Relaxed point defects in CdGeP2 (I-42d)

Each is one defect in a periodic cell, named by the atoms that it adds and removes. Nearby atoms may have rearranged, and its site needn't be the most stable one. Unless it was free, the lattice is the bulk crystal's, which may come from another functional.

One P vacancy (Cd12Ge12P23, charge +3), relaxed in r2SCAN+rVV10:
47
Lattice="2.8703 -8.6108 -5.3928 2.8703 8.6108 -5.3928 8.6108 -2.8703 5.3928" pbc="T T T"
Cd 5.757 -2.934 -8.157
Cd 5.484 3.063 -7.87
Ge 8.809 -0.395 -7.74
P 4.185 -4.46 -6.75
P 4.357 1.156 -6.776
P 7.116 -1.377 -6.657
Ge 5.929 -5.379 -5.718
Cd 2.907 2.819 -5.445
Cd 8.62 2.872 -5.372
Ge 5.725 5.713 -5.392
Cd 8.701 -2.972 -5.309
Ge 5.768 0.006 -5.335
Ge 11.512 0.013 -5.334
P 4.507 4.258 -4.074
P 6.945 -4.351 -3.984
P 12.708 -4.365 -4.001
P 4.47 -1.399 -4.04
P 10.262 -1.43 -4.024
P 7.047 1.421 -4.037
Cd 8.635 -5.814 -2.716
Ge 11.464 -2.902 -2.704
Ge 5.706 -2.823 -2.716
Cd 2.839 0.032 -2.717
Cd 8.642 -0.01 -2.665
Ge 5.802 2.871 -2.742
P 9.98 -4.105 -1.392
P 7.142 -1.6 -1.363
P 10.094 1.622 -1.355
P 4.296 1.665 -1.405
P 7.217 4.113 -1.376
P 10.062 -9.793 -1.343
P 7.172 -7.392 -1.318
P 4.332 -4.115 -1.348
P 1.461 -1.59 -1.331
Cd 11.236 5.582 -0.176
Cd 11.449 -5.618 -0.006
Ge 8.57 -2.856 -0.034
Cd 5.75 0.063 -0.037
Ge 8.63 2.836 -0.035
P 9.862 -7.083 1.321
P 7.335 -4.267 1.34
P 4.081 -1.366 1.288
P 9.87 -1.449 1.288
P 7.368 1.428 1.311
Ge 8.618 -0.034 2.601
Ge 8.596 -5.684 2.694
Cd 5.745 -2.806 2.678

One P vacancy (Cd12Ge12P23, charge -3), relaxed in r2SCAN+rVV10:
47
Lattice="2.8703 -8.6108 -5.3928 2.8703 8.6108 -5.3928 8.6108 -2.8703 5.3928" pbc="T T T"
Cd 5.741 -2.798 -8.136
P 4.326 -4.445 -6.823
P 7.212 -1.283 -6.715
P 4.315 1.196 -6.711
Cd 8.606 -2.918 -5.361
Ge 5.743 -0.087 -5.389
Cd 2.893 2.872 -5.408
Ge 5.481 -5.97 -5.343
Cd 3.128 -8.151 -5.002
P 12.77 -4.218 -4.158
P 6.902 -4.389 -4.126
P 7.018 1.416 -4.111
P 4.512 4.312 -4.074
P 4.465 -1.465 -4.004
P 10.271 -1.455 -4.036
Cd 3.036 -6.162 -2.986
Ge 5.503 -8.366 -2.79
Ge 5.761 2.841 -2.753
Cd 8.511 -5.766 -2.69
Ge 5.749 -2.96 -2.736
Ge 11.497 -2.921 -2.697
Cd 8.624 -0.004 -2.722
Cd 2.871 0.024 -2.641
P 4.281 -4.265 -1.481
P 7.157 -1.651 -1.37
P 4.308 1.708 -1.368
P 10.045 1.656 -1.353
P 7.195 4.127 -1.4
P 10.117 -9.847 -1.323
P 7.222 -7.489 -1.322
P 10.029 -4.154 -1.348
P 1.393 -1.507 -1.179
Cd 5.831 -5.769 -0.062
Ge 2.903 -2.911 -0.063
Cd 5.658 -0.018 -0.056
Cd 11.472 -5.808 0.014
Ge 8.614 -2.86 -0.01
Ge 8.601 2.898 -0.002
Ge 8.705 -8.567 0.069
P 3.986 -1.378 1.312
P 9.849 -1.404 1.343
P 7.302 1.443 1.293
P 7.342 -4.258 1.354
P 9.939 -7.185 1.542
Cd 5.696 -2.737 2.684
Ge 8.581 0.072 2.674
Ge 8.636 -5.645 2.758

One P vacancy (Cd12Ge12P23, charge +1), relaxed in r2SCAN+rVV10:
47
Lattice="2.8703 -8.6108 -5.3928 2.8703 8.6108 -5.3928 8.6108 -2.8703 5.3928" pbc="T T T"
Cd 5.797 -2.919 -8.017
Cd 5.57 3.007 -7.976
P 7.192 -1.198 -6.773
P 4.327 1.215 -6.772
P 4.328 -4.559 -6.709
Cd 2.908 -2.861 -5.46
Cd 8.634 -2.885 -5.437
Ge 5.759 -0.008 -5.393
Cd 8.631 2.848 -5.366
Cd 2.891 2.852 -5.391
Ge 5.768 5.724 -5.379
Ge 5.65 -5.888 -5.263
P 6.941 -4.314 -4.108
P 4.485 -1.427 -4.064
P 10.239 -1.424 -4.082
P 12.735 -4.371 -3.963
P 6.982 1.432 -4.028
P 4.507 4.286 -4.039
Ge 5.662 -8.502 -2.814
Cd 8.589 -5.708 -2.731
Ge 5.757 -2.861 -2.739
Ge 11.469 -2.872 -2.72
Cd 2.91 0.036 -2.703
Cd 8.628 0.004 -2.703
Ge 5.734 2.855 -2.668
P 7.149 -7.351 -1.402
P 4.347 -4.134 -1.366
P 10.043 -4.111 -1.373
P 7.19 -1.628 -1.371
P 10.08 1.621 -1.352
P 7.206 4.107 -1.355
P 10.078 -9.823 -1.327
P 1.49 -1.605 -1.336
P 4.289 1.623 -1.291
Cd 11.332 5.606 -0.094
Ge 8.597 -8.588 -0.029
Ge 8.617 -2.864 -0.018
Cd 5.751 -0.025 -0.022
Ge 8.625 2.839 0.001
P 9.849 -7.113 1.287
P 7.354 -4.274 1.346
P 9.87 -1.441 1.341
P 7.355 1.428 1.345
P 4.095 -1.401 1.355
Ge 8.612 -5.696 2.7
Cd 5.746 -2.828 2.698
Ge 8.639 0.007 2.676

One P vacancy (Cd12Ge12P23, charge -1), relaxed in r2SCAN+rVV10:
47
Lattice="2.8703 -8.6108 -5.3928 2.8703 8.6108 -5.3928 8.6108 -2.8703 5.3928" pbc="T T T"
Cd 5.742 -2.749 -8.204
Ge 8.306 0.015 -8.165
Cd 5.573 2.931 -7.958
P 4.321 -4.408 -6.921
P 4.309 1.152 -6.729
P 7.198 -1.38 -6.633
Ge 5.419 -5.905 -5.486
Ge 5.757 -0.097 -5.375
Ge 11.45 -0.025 -5.406
Cd 2.895 2.856 -5.373
Cd 8.589 -3.041 -5.315
Cd 3.517 -8.067 -5.057
P 12.842 -4.116 -4.209
P 6.814 -4.48 -4.118
P 6.984 1.416 -4.069
P 4.522 4.316 -4.059
P 4.446 -1.478 -4.041
P 10.201 -1.464 -4.04
Ge 5.739 -2.941 -2.762
Ge 11.485 -2.916 -2.754
Cd 8.531 -5.78 -2.747
Cd 2.87 -0.001 -2.702
Cd 8.595 -0.003 -2.691
Ge 5.742 2.854 -2.706
P 7.133 -7.485 -1.453
P 4.343 -4.169 -1.355
P 10.01 -4.145 -1.409
P 7.131 -1.653 -1.368
P 10.084 1.627 -1.364
P 4.259 1.667 -1.369
P 7.221 4.101 -1.371
P 10.193 -9.853 -1.216
P 1.463 -1.544 -1.209
Cd 11.492 -5.771 -0.089
Cd 5.828 -5.827 -0.023
Ge 2.941 -2.868 0.019
Ge 8.608 -2.871 -0.033
Cd 5.656 -0.002 -0.031
Ge 8.687 2.907 -0.007
P 9.846 -7.145 1.325
P 9.836 -1.429 1.339
P 7.347 1.462 1.267
P 7.36 -4.29 1.351
P 4.093 -1.41 1.443
Ge 8.566 0.058 2.658
Ge 8.647 -5.658 2.751
Cd 5.814 -2.805 2.78

One P vacancy (Cd12Ge12P23, charge +2, atomic moments summing to 0.5 μB), relaxed in r2SCAN+rVV10:
47
Lattice="2.8703 -8.6108 -5.3928 2.8703 8.6108 -5.3928 8.6108 -2.8703 5.3928" pbc="T T T"
Cd 5.799 -2.901 -8.103
Ge 8.631 -0.119 -7.982
Cd 5.545 3.023 -7.925
P 4.26 -4.476 -6.781
P 4.341 1.184 -6.771
P 7.163 -1.308 -6.682
Ge 5.758 -5.641 -5.505
Cd 8.696 -2.926 -5.371
Ge 5.757 -0.011 -5.361
Cd 2.896 2.834 -5.416
Cd 8.633 2.858 -5.364
Ge 5.756 5.723 -5.389
P 6.951 -4.325 -4.059
P 4.472 -1.423 -4.053
P 4.508 4.276 -4.066
P 12.714 -4.366 -3.983
P 10.252 -1.422 -4.04
P 7.006 1.426 -4.034
Cd 8.6 -5.753 -2.719
Ge 11.466 -2.889 -2.704
Ge 5.736 -2.844 -2.731
Cd 2.875 0.032 -2.718
Cd 8.629 0.004 -2.683
Ge 5.763 2.871 -2.709
P 7.166 -7.37 -1.352
P 4.349 -4.127 -1.356
P 10.013 -4.11 -1.374
P 7.169 -1.617 -1.369
P 4.294 1.638 -1.357
P 10.087 1.62 -1.351
P 7.212 4.104 -1.366
P 10.07 -9.808 -1.33
P 1.48 -1.595 -1.333
Cd 11.286 5.592 -0.132
Ge 8.619 -8.596 0.022
Cd 11.483 -5.689 -0.041
Ge 8.593 -2.859 -0.022
Cd 5.743 0.012 -0.034
Ge 8.625 2.832 -0.013
P 9.859 -7.102 1.313
P 7.346 -4.272 1.349
P 4.107 -1.399 1.328
P 9.864 -1.442 1.319
P 7.346 1.43 1.326
Ge 8.615 -0.008 2.635
Ge 8.607 -5.689 2.704
Cd 5.749 -2.823 2.7

One P vacancy (Cd12Ge12P23, charge -2, atomic moments summing to 0.5 μB), loosely relaxed in r2SCAN+rVV10:
47
Lattice="2.8703 -8.6108 -5.3928 2.8703 8.6108 -5.3928 8.6108 -2.8703 5.3928" pbc="T T T"
Cd 5.728 -2.752 -8.217
Ge 8.282 0.104 -8.19
Cd 5.649 2.846 -8.029
P 4.324 -4.411 -6.911
P 7.19 -1.355 -6.673
P 4.301 1.151 -6.735
Ge 5.443 -5.899 -5.446
Ge 5.749 -0.1 -5.384
Cd 2.887 2.855 -5.395
Cd 8.608 -2.988 -5.338
Cd 3.451 -8.046 -4.95
P 12.81 -4.146 -4.242
P 6.859 -4.431 -4.125
P 10.235 -1.453 -4.051
P 6.993 1.414 -4.094
P 4.513 4.307 -4.073
P 4.446 -1.471 -4.022
Ge 5.752 -2.938 -2.754
Ge 11.487 -2.933 -2.766
Cd 8.513 -5.794 -2.728
Cd 2.851 -0.004 -2.665
Cd 8.611 -0.003 -2.709
Ge 5.741 2.844 -2.728
P 7.158 -7.523 -1.429
P 4.348 -4.187 -1.367
P 10.014 -4.154 -1.404
P 7.143 -1.644 -1.365
P 10.073 1.635 -1.368
P 4.268 1.68 -1.368
P 7.206 4.097 -1.385
P 10.208 -9.889 -1.23
P 1.419 -1.512 -1.153
Cd 11.494 -5.776 -0.069
Ge 8.644 -8.62 -0.01
Cd 5.861 -5.833 -0.036
Ge 2.924 -2.874 0.002
Ge 8.613 -2.875 -0.03
Cd 5.635 -0.021 -0.031
Ge 8.645 2.884 -0.004
P 9.843 -1.428 1.336
P 7.321 1.431 1.278
P 9.875 -7.133 1.384
P 7.363 -4.286 1.357
P 4.041 -1.4 1.424
Ge 8.567 0.045 2.667
Ge 8.667 -5.646 2.771
Cd 5.785 -2.789 2.763

One P vacancy (Cd12Ge12P23, charge -4, atomic moments summing to 0.5 μB), relaxed in r2SCAN+rVV10:
47
Lattice="2.8703 -8.6108 -5.3928 2.8703 8.6108 -5.3928 8.6108 -2.8703 5.3928" pbc="T T T"
Cd 5.731 -2.85 -8.114
P 4.295 -4.448 -6.773
P 7.202 -1.281 -6.758
P 4.378 1.225 -6.797
Cd 8.613 -2.902 -5.392
Ge 5.754 -0.077 -5.42
Cd 2.93 2.854 -5.441
Ge 5.345 -5.923 -5.148
Cd 3.205 -8.239 -4.963
P 6.912 -4.337 -4.116
P 12.762 -4.257 -4.147
P 10.28 -1.452 -4.07
P 7.036 1.418 -4.134
P 4.518 4.29 -4.061
P 4.459 -1.427 -4.002
Cd 3.136 -6.025 -3.061
Ge 5.377 -8.393 -2.975
Cd 8.487 -5.766 -2.682
Ge 5.76 -2.916 -2.722
Ge 11.507 -2.91 -2.723
Cd 8.635 -0.006 -2.74
Ge 5.745 2.791 -2.723
Cd 2.893 0.058 -2.589
P 7.157 -7.555 -1.439
P 4.305 -4.23 -1.448
P 10.023 -4.125 -1.356
P 10.05 1.646 -1.35
P 7.198 4.099 -1.398
P 10.166 -9.902 -1.285
P 7.153 -1.607 -1.345
P 4.237 1.779 -1.269
P 1.406 -1.514 -1.176
Cd 5.875 -5.805 -0.11
Ge 8.687 -8.554 -0.006
Cd 11.445 -5.776 0.029
Ge 2.917 -2.906 -0.029
Ge 8.613 -2.841 -0.003
Cd 5.599 0.004 -0.036
Ge 8.589 2.866 0.01
P 7.354 -4.278 1.338
P 9.874 -1.4 1.345
P 7.295 1.42 1.32
P 4.012 -1.422 1.373
P 9.899 -7.182 1.512
Cd 5.738 -2.776 2.715
Ge 8.589 0.049 2.701
Ge 8.656 -5.658 2.753

One Cd vacancy (Cd11Ge12P24, charge -2), relaxed in r2SCAN+rVV10:
47
Lattice="2.8703 -8.6108 -5.3928 2.8703 8.6108 -5.3928 8.6108 -2.8703 5.3928" pbc="T T T"
Cd 5.681 -2.762 -8.223
P 4.342 -4.463 -6.798
P 7.166 -1.233 -6.773
P 4.293 1.238 -6.771
Ge 5.693 -5.763 -5.387
Cd 2.883 -2.897 -5.386
Cd 8.62 -2.863 -5.432
Ge 5.714 -0.007 -5.41
Cd 2.873 2.86 -5.386
P 4.391 -7.362 -4.299
P 12.826 -4.119 -4.267
P 6.98 -4.302 -4.07
P 6.977 1.432 -4.058
P 4.459 -1.415 -4.005
P 10.219 -1.423 -4.048
P 4.501 4.311 -4.045
Ge 5.705 -8.567 -2.782
Cd 2.934 -5.859 -2.836
Ge 11.506 -2.915 -2.773
Cd 8.603 -5.735 -2.699
Ge 5.734 -2.886 -2.707
Cd 8.6 0.003 -2.692
Ge 5.737 2.866 -2.699
Cd 2.759 -0.06 -2.568
P 7.168 -7.381 -1.368
P 4.288 -4.158 -1.393
P 10.061 -4.116 -1.354
P 7.203 4.094 -1.352
P 7.168 -1.642 -1.334
P 4.294 1.628 -1.346
P 10.038 1.624 -1.345
P 10.235 -9.934 -1.119
P 1.281 -1.546 -1.109
Ge 8.639 -8.64 -0.039
Cd 5.765 -5.731 0.006
Ge 2.864 -2.862 -0.031
Ge 8.622 -2.881 0.017
Cd 5.718 -0.006 0.03
Ge 8.653 2.897 0.046
P 9.851 -7.184 1.364
P 7.379 -4.312 1.386
P 4.146 -1.486 1.404
P 9.855 -1.431 1.377
P 7.37 1.433 1.358
Ge 8.674 -5.721 2.765
Cd 5.862 -2.803 2.831
Ge 8.566 -0.023 2.756

One Cd vacancy (Cd11Ge12P24, charge -1, atomic moments summing to 0.5 μB), relaxed in r2SCAN+rVV10:
47
Lattice="2.8703 -8.6108 -5.3928 2.8703 8.6108 -5.3928 8.6108 -2.8703 5.3928" pbc="T T T"
Cd 5.702 -2.757 -8.22
P 4.35 -4.447 -6.797
P 7.156 -1.23 -6.759
P 4.297 1.241 -6.764
Ge 5.709 -5.759 -5.388
Cd 2.884 -2.895 -5.383
Cd 8.614 -2.875 -5.431
Ge 5.705 -0.004 -5.39
Ge 11.49 -0.011 -5.389
Cd 2.876 2.865 -5.391
P 4.386 -7.353 -4.32
P 12.838 -4.096 -4.279
P 6.977 -4.3 -4.062
P 6.982 1.431 -4.059
P 4.452 -1.42 -3.999
P 10.211 -1.434 -4.044
P 4.5 4.307 -4.044
Ge 5.691 -8.571 -2.764
Cd 2.932 -5.862 -2.822
Ge 11.511 -2.911 -2.756
Cd 8.611 -5.728 -2.702
Ge 5.727 -2.884 -2.699
Cd 8.587 -0.001 -2.687
Ge 5.737 2.856 -2.697
Cd 2.758 -0.062 -2.572
P 7.177 -7.375 -1.378
P 4.289 -4.163 -1.389
P 10.067 -4.122 -1.354
P 4.295 1.621 -1.351
P 10.043 1.616 -1.354
P 7.167 -1.644 -1.333
P 7.194 4.088 -1.347
P 10.155 -9.922 -1.181
P 1.286 -1.543 -1.109
Cd 5.763 -5.732 0.01
Ge 2.864 -2.872 -0.02
Ge 8.626 -2.88 0.011
Cd 5.731 0.003 0.023
Ge 8.673 2.892 0.045
P 9.865 -7.182 1.376
P 7.394 -4.321 1.376
P 4.139 -1.462 1.391
P 9.866 -1.436 1.37
P 7.376 1.436 1.365
Ge 8.678 -5.722 2.772
Cd 5.831 -2.851 2.783
Ge 8.604 -0.024 2.758

One Ge vacancy (Cd12Ge11P24, charge -4), relaxed in r2SCAN+rVV10:
47
Lattice="2.8703 -8.6108 -5.3928 2.8703 8.6108 -5.3928 8.6108 -2.8703 5.3928" pbc="T T T"
Cd 5.768 -0.02 -10.724
Ge 8.622 -0.136 -8.065
Cd 5.85 -2.696 -7.962
Cd 5.629 2.707 -7.937
P 4.322 -4.461 -6.748
P 7.094 -0.963 -6.617
P 4.358 1.029 -6.548
Cd 8.451 -2.758 -5.51
Cd 2.955 2.823 -5.49
Ge 5.731 -5.772 -5.406
Ge 11.45 0.003 -5.396
Ge 5.752 5.69 -5.409
Cd 2.951 -2.8 -5.254
Cd 8.535 2.722 -5.238
P 4.735 -1.387 -4.198
P 6.715 1.342 -4.192
P 6.956 -4.315 -4.052
P 10.151 -1.416 -4.09
P 4.532 -7.193 -3.995
P 12.685 -4.258 -3.971
P 4.469 4.344 -4.002
Cd 3.03 -0.1 -2.858
Cd 8.465 0.124 -2.847
Ge 5.842 2.866 -2.756
Cd 8.612 -5.718 -2.708
Ge 5.598 -2.898 -2.741
Ge 11.497 2.853 -2.68
Cd 8.614 5.724 -2.701
Ge 11.472 -2.702 -2.633
P 7.184 -7.36 -1.378
P 10.068 -4.121 -1.352
P 7.182 -1.68 -1.432
P 1.476 -1.603 -1.366
P 4.31 1.652 -1.407
P 10.061 -9.861 -1.336
P 4.304 -4.23 -1.303
P 10.02 1.619 -1.347
P 7.148 4.178 -1.285
Cd 5.79 0.011 -0.114
Ge 8.603 -2.877 -0.038
Ge 8.63 2.93 0.005
P 7.377 -4.339 1.336
P 4.188 -1.444 1.257
P 9.871 -1.45 1.338
P 7.386 1.436 1.331
P 9.874 -7.204 1.365
Ge 8.646 -0.007 2.694

One Ge vacancy (Cd12Ge11P24, charge -3, atomic moments summing to 0.5 μB), relaxed in r2SCAN+rVV10:
47
Lattice="2.8703 -8.6108 -5.3928 2.8703 8.6108 -5.3928 8.6108 -2.8703 5.3928" pbc="T T T"
Cd 5.769 -0.011 -10.755
Ge 8.592 -0.081 -8.084
Cd 5.809 -2.755 -8.009
Cd 5.67 2.76 -7.985
P 4.307 -4.462 -6.74
P 7.021 -0.983 -6.672
P 4.443 1.032 -6.609
Ge 5.744 -5.756 -5.421
Cd 8.445 -2.74 -5.438
Ge 11.461 0.001 -5.405
Cd 2.97 2.804 -5.421
Ge 5.746 5.702 -5.407
Cd 2.949 -2.808 -5.235
Cd 8.536 2.73 -5.234
P 4.724 -1.377 -4.194
P 6.722 1.354 -4.179
P 10.181 -1.4 -4.057
P 4.52 -7.168 -4.031
P 6.951 -4.306 -4.04
P 12.704 -4.285 -4.018
P 4.491 4.33 -4.002
Cd 3.026 -0.108 -2.836
Cd 8.461 0.123 -2.826
Cd 8.612 -5.719 -2.703
Ge 5.599 -2.882 -2.732
Ge 11.506 -2.778 -2.656
Ge 5.846 2.864 -2.733
Ge 11.488 2.853 -2.678
P 10.062 -9.86 -1.353
P 7.173 -7.357 -1.369
P 7.176 -1.675 -1.419
P 1.47 -1.61 -1.367
P 4.314 1.647 -1.4
P 4.312 -4.209 -1.291
P 10.076 -4.129 -1.346
P 10.032 1.594 -1.342
P 7.143 4.199 -1.282
Cd 5.775 0.002 -0.09
Ge 8.606 -2.879 -0.038
Ge 8.614 2.906 -0.006
P 7.377 -4.338 1.333
P 9.875 -1.467 1.347
P 4.156 -1.437 1.288
P 7.376 1.432 1.334
P 9.863 -7.198 1.364
Cd 5.747 -2.883 2.682
Ge 8.648 -0.003 2.687

One interstitial P atom (Cd12Ge12P25, charge +1), loosely relaxed in r2SCAN+rVV10:
49
Lattice="2.8703 -8.6108 -5.3928 2.8703 8.6108 -5.3928 8.6108 -2.8703 5.3928" pbc="T T T"
Cd 5.727 -0.205 -10.631
Cd 5.733 2.852 -8.104
Cd 6.807 -2.775 -8.011
P 3.894 -4.532 -6.716
P 4.274 1.3 -6.69
P 7.46 -0.984 -6.59
Ge 5.676 -5.676 -5.529
Cd 8.705 -2.9 -5.368
Ge 5.718 0.03 -5.415
Ge 11.467 -0.038 -5.397
P 4.755 4.176 -4.263
P 6.98 -4.297 -4.174
P 4.475 -7.147 -4.132
P 4.492 -1.434 -4.102
P 7.065 1.354 -4.073
P 10.257 -1.469 -4.01
P 12.57 -4.488 -3.87
P 1.712 5.004 -3.147
Ge 5.85 -8.473 -2.789
Cd 8.631 -5.681 -2.792
Ge 5.774 -2.877 -2.805
Ge 5.824 2.786 -2.785
Cd 8.521 5.694 -2.756
Cd 8.633 -0.058 -2.678
Cd 2.808 -0.046 -2.744
Ge 11.431 2.847 -2.712
Ge 11.446 -2.846 -2.58
P 4.391 -4.14 -1.468
P 4.214 1.681 -1.503
P 7.295 -7.313 -1.399
P 1.425 -1.676 -1.359
P 7.114 -1.616 -1.383
P 10.003 1.623 -1.363
P 7.129 4.07 -1.397
P 9.942 -4.072 -1.341
P 9.936 -10.086 -1.231
Cd 5.757 -5.782 -0.053
Ge 3.008 -2.875 -0.145
Cd 5.635 0.051 -0.142
Ge 8.502 -2.856 0
Ge 8.487 2.792 -0.041
Cd 11.31 -5.619 0.104
Cd 11.374 0.068 0.091
P 7.309 -4.33 1.339
P 4.141 -1.406 1.283
P 7.246 1.349 1.316
P 9.816 -7.209 1.374
P 9.769 -1.462 1.358
Ge 8.356 -0.207 2.711

One interstitial P atom (Cd12Ge12P25, charge +3), loosely relaxed in r2SCAN+rVV10:
49
Lattice="2.8703 -8.6108 -5.3928 2.8703 8.6108 -5.3928 8.6108 -2.8703 5.3928" pbc="T T T"
Cd 5.748 -0.025 -10.745
Cd 5.753 -2.941 -8.122
Cd 5.704 2.9 -8.069
P 4.249 -4.46 -6.758
P 7.138 -1.265 -6.82
P 4.312 1.223 -6.761
Ge 5.751 -0.02 -5.452
Ge 5.573 -5.73 -5.377
P 8.6 -5.708 -5.374
Cd 8.634 -2.678 -5.416
Cd 2.893 -2.868 -5.318
Ge 11.475 -0.001 -5.337
P 4.474 4.306 -4.157
P 7.065 -4.404 -4.102
P 7.061 1.379 -4.141
P 4.439 -7.176 -4.008
P 12.75 -4.312 -4.008
P 4.559 -1.428 -4.039
P 10.251 -1.435 -3.99
Ge 5.769 2.844 -2.972
Cd 2.841 -0.078 -2.766
Ge 5.723 -8.598 -2.707
Ge 11.477 -2.898 -2.679
Ge 5.779 -2.825 -2.674
Cd 8.628 0.015 -2.682
Cd 8.602 -5.733 -2.367
P 4.335 -4.103 -1.39
P 10.086 1.61 -1.364
P 4.352 1.753 -1.367
P 7.146 3.992 -1.371
P 10.036 -9.86 -1.267
P 7.132 -7.419 -1.282
P 1.43 -1.603 -1.344
P 7.234 -1.625 -1.344
P 10.078 -4.08 -1.242
Ge 2.881 -2.865 -0.066
Cd 11.48 -0.052 -0.054
Cd 5.755 -5.687 -0.022
Cd 5.71 -0.161 0.01
Ge 8.745 2.835 0.025
Ge 8.618 -2.852 0.07
P 7.262 1.526 1.322
P 9.848 -7.156 1.367
P 7.339 -4.3 1.379
P 4.064 -1.466 1.373
P 9.864 -1.378 1.39
Ge 8.619 -5.721 2.696
Cd 5.788 -2.761 2.658
Ge 8.566 -0.037 2.75

One interstitial P atom (Cd12Ge12P25, charge -1), relaxed in r2SCAN+rVV10:
49
Lattice="2.8703 -8.6108 -5.3928 2.8703 8.6108 -5.3928 8.6108 -2.8703 5.3928" pbc="T T T"
Cd 5.687 -2.765 -8.125
P 4.383 -4.527 -6.817
P 7.192 -1.249 -6.733
P 4.367 1.374 -6.634
Cd 3.032 -2.754 -5.618
Ge 5.738 -5.76 -5.388
Cd 8.636 -2.895 -5.428
Ge 5.784 0.02 -5.409
Cd 8.578 2.883 -5.393
Ge 5.738 5.707 -5.397
Cd 2.974 2.697 -5.012
P 4.474 -7.226 -4.079
P 6.971 -4.277 -4.053
P 4.497 -1.383 -4.067
P 10.188 -1.373 -4.103
P 6.998 1.461 -4.023
P 4.585 4.335 -3.903
P 12.55 -4.069 -3.805
Cd 2.854 -5.711 -2.78
Ge 5.742 -8.634 -2.719
Ge 5.721 -2.836 -2.717
Cd 8.554 0.011 -2.722
Cd 8.628 5.671 -2.681
Ge 11.401 -2.599 -2.558
Cd 2.864 -0.028 -2.644
Ge 5.812 2.866 -2.629
Cd 8.502 -5.633 -2.543
P 10.579 1.148 -1.776
P 4.299 -4.114 -1.386
P 1.432 -1.684 -1.383
P 10.037 -9.906 -1.347
P 7.12 -7.382 -1.329
P 10.017 -3.979 -1.304
P 7.15 -1.595 -1.339
P 4.322 1.618 -1.328
P 7.237 4.065 -1.266
Ge 8.623 -8.614 -0.054
Ge 8.528 -2.855 0.045
Cd 5.727 0.005 0.049
P 10.494 2.247 0.021
Cd 11.407 5.621 0.008
Ge 8.43 2.988 0.385
P 10.073 -7.155 1.03
P 7.367 -4.365 1.34
P 4.131 -1.481 1.365
P 9.757 -1.486 1.443
P 7.18 1.449 1.554
Ge 8.809 -5.853 2.449
Ge 8.563 0.012 2.736

One interstitial P atom (Cd12Ge12P25, charge -3), loosely relaxed in r2SCAN+rVV10:
49
Lattice="2.8703 -8.6108 -5.3928 2.8703 8.6108 -5.3928 8.6108 -2.8703 5.3928" pbc="T T T"
Cd 5.653 -0.135 -10.615
Cd 5.562 -2.551 -8.185
Ge 8.612 -0.02 -8.066
P 4.443 -4.561 -6.897
P 7.176 -1.225 -6.677
P 4.306 1.442 -6.599
Cd 3.103 -2.736 -5.745
Ge 5.753 -5.755 -5.391
Cd 8.694 -2.859 -5.389
Ge 5.754 0.086 -5.397
Cd 8.608 2.86 -5.361
Ge 5.711 5.696 -5.359
Cd 2.897 2.792 -4.941
P 6.965 -4.254 -4.058
P 4.487 -1.38 -4.074
P 4.494 -7.205 -4.036
P 12.352 -4.164 -4.045
P 10.138 -1.257 -4.029
P 6.936 1.534 -4.009
P 4.497 4.413 -3.85
Cd 2.829 -5.685 -2.752
Ge 5.699 -2.847 -2.705
Ge 11.488 -2.597 -2.67
Cd 8.579 -5.576 -2.586
Cd 2.94 0.053 -2.63
Cd 8.527 0.194 -2.587
Ge 5.824 3.017 -2.582
Cd 8.632 5.583 -2.551
P 10.865 1.198 -1.845
P 7.164 -7.343 -1.353
P 7.129 -1.611 -1.35
P 10.044 -9.937 -1.253
P 4.294 -4.125 -1.338
P 10.06 -3.924 -1.341
P 1.507 -1.58 -1.339
P 4.392 1.646 -1.283
P 7.294 3.986 -1.08
Ge 8.209 1.874 -0.445
P 10.387 2.315 -0.052
Ge 8.619 -8.586 -0.022
Ge 8.528 -2.862 0.021
Cd 5.669 -0.099 0.153
P 10.156 -7.115 0.961
P 7.404 -4.358 1.369
P 4.105 -1.562 1.469
P 9.731 -1.505 1.467
P 7.157 1.373 1.594
Ge 8.98 -5.754 2.431
Ge 8.51 -0.03 2.778

One interstitial P atom (Cd12Ge12P25, charge +2, atomic moments summing to 0.5 μB), loosely relaxed in r2SCAN+rVV10:
49
Lattice="2.8703 -8.6108 -5.3928 2.8703 8.6108 -5.3928 8.6108 -2.8703 5.3928" pbc="T T T"
Cd 6.867 -2.754 -8.047
P 3.989 -4.496 -6.767
P 4.297 1.275 -6.722
P 7.425 -0.979 -6.565
Ge 5.716 -5.683 -5.508
Ge 5.691 0.03 -5.374
Ge 11.469 -0.019 -5.394
Cd 8.684 -2.893 -5.32
Cd 2.869 8.457 -5.283
P 4.699 4.101 -4.258
P 4.466 -7.126 -4.128
P 6.961 -4.288 -4.128
P 4.465 -1.439 -4.078
P 7.044 1.381 -4.063
P 10.276 -1.47 -4.013
P 12.601 -4.464 -3.916
Ge 5.827 -8.456 -2.768
Cd 8.623 -5.687 -2.781
Ge 5.737 -2.87 -2.766
Cd 2.858 -5.74 -2.717
Cd 8.62 -0.069 -2.695
Cd 2.798 -0.042 -2.729
Ge 5.814 2.771 -2.719
Ge 11.442 2.854 -2.731
Cd 8.55 5.714 -2.732
Ge 11.446 -2.862 -2.585
P 4.226 1.64 -1.454
P 7.278 -7.308 -1.384
P 4.358 -4.148 -1.423
P 1.409 -1.675 -1.355
P 7.114 -1.617 -1.378
P 10.014 1.612 -1.394
P 7.128 4.098 -1.373
P 9.947 -4.084 -1.346
P 9.969 -10.014 -1.248
Ge 2.957 -2.876 -0.115
Cd 5.63 -0.003 -0.093
Ge 8.502 2.783 -0.069
Cd 5.758 -5.771 -0.036
Ge 8.504 -2.868 -0.008
Cd 11.357 -0.016 0.003
Cd 11.34 -5.638 0.066
P 7.307 -4.322 1.343
P 9.776 -1.477 1.346
P 4.095 -1.427 1.333
P 7.246 1.364 1.306
P 9.832 -7.197 1.356
P 10.342 2.104 2.103
Ge 8.393 -0.173 2.673
